Relaxed structures from a DFT study of one Ar atom on free-standing monolayer 1H-MoS2 with two neighbouring S vacancies in the upper face

They can include metastable forms, forms that only their symmetry keeps from distorting, and reference structures, such as a clean host or a free molecule. Many lattices were held, and may come from another functional. Learned potentials proposed many of the starting structures, and made any amorphous part.

A sheet (27 Mo and 52 S atoms), relaxed in r2SCAN+rVV10:
79
Lattice="14.2902 8.2505 0 -14.2902 8.2505 0 0 0 17" pbc="T T F"
S -0.826 1.365 6.837
S 0.77 15.102 6.837
S 2.38 1.373 6.909
S -2.408 4.119 6.949
S 0.807 4.118 6.936
S -10.321 6.89 6.937
S 11.954 6.901 6.922
S 2.363 12.356 6.95
S -5.563 4.127 7.015
S 3.975 4.105 7.038
S -7.15 6.89 7.024
S -3.98 6.886 7.026
S -0.798 6.887 7
S 2.391 6.864 7.023
S 5.566 6.863 7.049
S 8.751 6.879 7.029
S -8.747 9.64 7.038
S -5.564 9.639 7.05
S -2.385 9.637 7.028
S 0.792 9.62 7.015
S 3.973 9.611 7.025
S 7.152 9.617 7.027
S 10.325 9.644 6.965
S -3.956 12.389 7.029
S -0.775 12.371 6.965
S 5.565 12.366 7.001
S 7.15 4.128 7.055
Mo 0.718 2.225 8.411
Mo -12.004 7.759 8.411
Mo 13.577 7.838 8.381
Mo -2.324 2.272 8.461
Mo -0.797 5.006 8.51
Mo 10.394 7.823 8.534
Mo -2.318 13.34 8.534
Mo 3.936 13.308 8.51
Mo 0.806 13.353 8.461
Mo 3.911 2.258 8.574
Mo -7.154 5.047 8.571
Mo -3.965 5.032 8.563
Mo 2.367 5.01 8.563
Mo 5.552 5.029 8.609
Mo 8.758 5.056 8.597
Mo -8.769 7.795 8.564
Mo -5.565 7.795 8.595
Mo -2.38 7.793 8.578
Mo 0.794 7.783 8.571
Mo 3.968 7.784 8.595
Mo 7.166 7.793 8.595
Mo -7.159 10.544 8.61
Mo 5.558 10.543 8.578
Mo 8.754 10.545 8.57
Mo -3.958 10.56 8.596
Mo -0.781 10.56 8.57
Mo 2.375 10.552 8.563
S 2.136 1.233 10.037
S 0.732 3.997 10.046
S -10.464 6.885 10.046
S 12.12 6.997 10.039
S -5.554 4.127 10.128
S -2.331 4.051 10.071
S 3.927 4.086 10.143
S -0.792 6.828 10.106
S 2.365 6.844 10.135
S -7.182 6.876 10.135
S -3.962 6.861 10.138
S 8.807 6.908 10.128
S -8.788 9.608 10.144
S -2.362 9.637 10.141
S 0.797 9.628 10.128
S 3.96 9.64 10.138
S 7.164 9.637 10.14
S 10.436 9.636 10.082
S -3.904 12.424 10.129
S 5.516 12.401 10.106
S -0.727 12.471 10.083
S 2.343 12.457 10.072
S 7.158 4.133 10.163
S 5.565 6.876 10.157
S -5.553 9.632 10.158

A sheet (1 Ar, 27 Mo and 52 S atoms), relaxed in r2SCAN+rVV10:
80
Lattice="14.2902 8.2505 0 -14.2902 8.2505 0 0 0 17" pbc="T T F"
S -0.829 1.367 5.683
S 0.767 15.103 5.684
S 2.378 1.375 5.754
S -2.41 4.12 5.795
S 0.805 4.12 5.782
S -10.322 6.891 5.783
S -0.8 6.888 5.847
S 11.952 6.902 5.769
S 10.323 9.645 5.811
S -0.778 12.371 5.812
S 2.361 12.357 5.797
S 5.563 12.367 5.848
S -5.565 4.127 5.861
S 3.973 4.107 5.885
S 7.148 4.13 5.902
S -7.152 6.89 5.87
S -3.982 6.887 5.871
S 2.389 6.866 5.871
S 5.564 6.865 5.897
S 8.75 6.881 5.876
S -8.749 9.642 5.885
S -5.565 9.641 5.896
S -2.386 9.638 5.874
S 0.791 9.621 5.862
S 3.971 9.612 5.873
S 7.15 9.618 5.875
S -3.958 12.391 5.876
Mo 13.574 7.84 7.228
Mo 0.716 2.226 7.254
Mo -2.326 2.272 7.306
Mo -12.006 7.761 7.257
Mo 0.803 13.354 7.308
Mo 3.909 2.259 7.421
Mo -7.156 5.047 7.417
Mo -3.966 5.032 7.409
Mo -0.8 5.007 7.356
Mo 2.364 5.011 7.41
Mo 8.756 5.058 7.444
Mo -8.77 7.796 7.41
Mo -5.567 7.796 7.441
Mo -2.382 7.794 7.424
Mo 0.791 7.783 7.417
Mo 3.966 7.785 7.442
Mo 7.165 7.795 7.443
Mo 10.392 7.825 7.381
Mo 5.557 10.544 7.425
Mo 8.753 10.545 7.416
Mo -3.959 10.561 7.442
Mo -0.783 10.561 7.416
Mo 2.373 10.553 7.41
Mo -2.32 13.341 7.381
Mo 3.935 13.308 7.357
Mo 5.55 5.031 7.457
Mo -7.16 10.545 7.456
S 2.132 1.234 8.883
S 0.728 3.996 8.891
S -2.333 4.051 8.917
S -10.466 6.887 8.892
S 12.118 6.998 8.886
S 10.435 9.638 8.929
S -0.729 12.471 8.929
S 2.341 12.458 8.918
S -5.555 4.128 8.974
S 3.924 4.087 8.99
S 7.156 4.134 9.01
S -0.795 6.828 8.952
S 2.362 6.845 8.982
S -7.183 6.877 8.981
S -3.963 6.861 8.983
S 5.563 6.877 9.005
S 8.807 6.91 8.976
S -8.79 9.609 8.99
S -5.555 9.633 9.004
S -2.364 9.638 8.986
S 0.795 9.629 8.974
S 3.959 9.641 8.985
S 7.163 9.638 8.987
S -3.906 12.425 8.976
S 5.515 12.402 8.953
Ar -0.828 1.408 11.317

A sheet (1 Ar, 27 Mo and 52 S atoms), relaxed in r2SCAN+rVV10:
80
Lattice="14.2902 8.2505 0 -14.2902 8.2505 0 0 0 17" pbc="T T F"
S -0.836 1.384 5.674
S 2.37 1.393 5.744
S 0.76 15.12 5.672
S -2.417 4.137 5.787
S 0.797 4.136 5.774
S -10.328 6.908 5.772
S -0.807 6.906 5.838
S 11.945 6.919 5.76
S 10.316 9.661 5.803
S -0.785 12.388 5.801
S 2.355 12.373 5.785
S 5.557 12.384 5.838
S -5.571 4.144 5.853
S 3.966 4.124 5.875
S 7.14 4.147 5.892
S -7.158 6.907 5.861
S -3.988 6.904 5.863
S 2.382 6.883 5.862
S 5.557 6.881 5.887
S 8.743 6.898 5.867
S 0.784 9.638 5.852
S 3.965 9.63 5.863
S 7.144 9.636 5.866
S -8.757 9.659 5.874
S -5.572 9.66 5.886
S -2.394 9.654 5.865
S -3.965 12.408 5.866
Mo 0.708 2.243 7.247
Mo -12.013 7.777 7.245
Mo 13.568 7.855 7.217
Mo -2.333 2.289 7.299
Mo -0.807 5.024 7.347
Mo 3.928 13.326 7.346
Mo 0.797 13.37 7.296
Mo 3.902 2.276 7.411
Mo -3.973 5.05 7.4
Mo 2.357 5.028 7.401
Mo 5.543 5.048 7.447
Mo -7.162 5.065 7.408
Mo 8.749 5.075 7.434
Mo -8.777 7.813 7.4
Mo -5.573 7.814 7.431
Mo -2.389 7.811 7.415
Mo 0.785 7.801 7.408
Mo 3.959 7.803 7.432
Mo 7.158 7.812 7.433
Mo 10.385 7.841 7.372
Mo -7.168 10.563 7.446
Mo -3.966 10.579 7.433
Mo -0.79 10.579 7.406
Mo 2.366 10.571 7.4
Mo 5.55 10.562 7.415
Mo 8.747 10.562 7.408
Mo -2.327 13.358 7.371
S 2.125 1.25 8.873
S 0.722 4.014 8.883
S -2.34 4.069 8.909
S -0.801 6.846 8.943
S -10.473 6.904 8.882
S 12.111 7.015 8.876
S 10.429 9.653 8.921
S 5.508 12.42 8.943
S -0.735 12.489 8.918
S 2.333 12.476 8.907
S -5.562 4.145 8.965
S 3.917 4.104 8.981
S 7.149 4.151 9
S -7.19 6.895 8.971
S -3.971 6.879 8.975
S 2.355 6.862 8.973
S 5.555 6.894 8.995
S 8.799 6.926 8.966
S -8.798 9.627 8.98
S 0.788 9.647 8.965
S -5.563 9.651 8.994
S -2.37 9.656 8.977
S 3.951 9.659 8.975
S 7.156 9.655 8.978
S -3.912 12.442 8.966
Ar 0.8 15.097 11.328
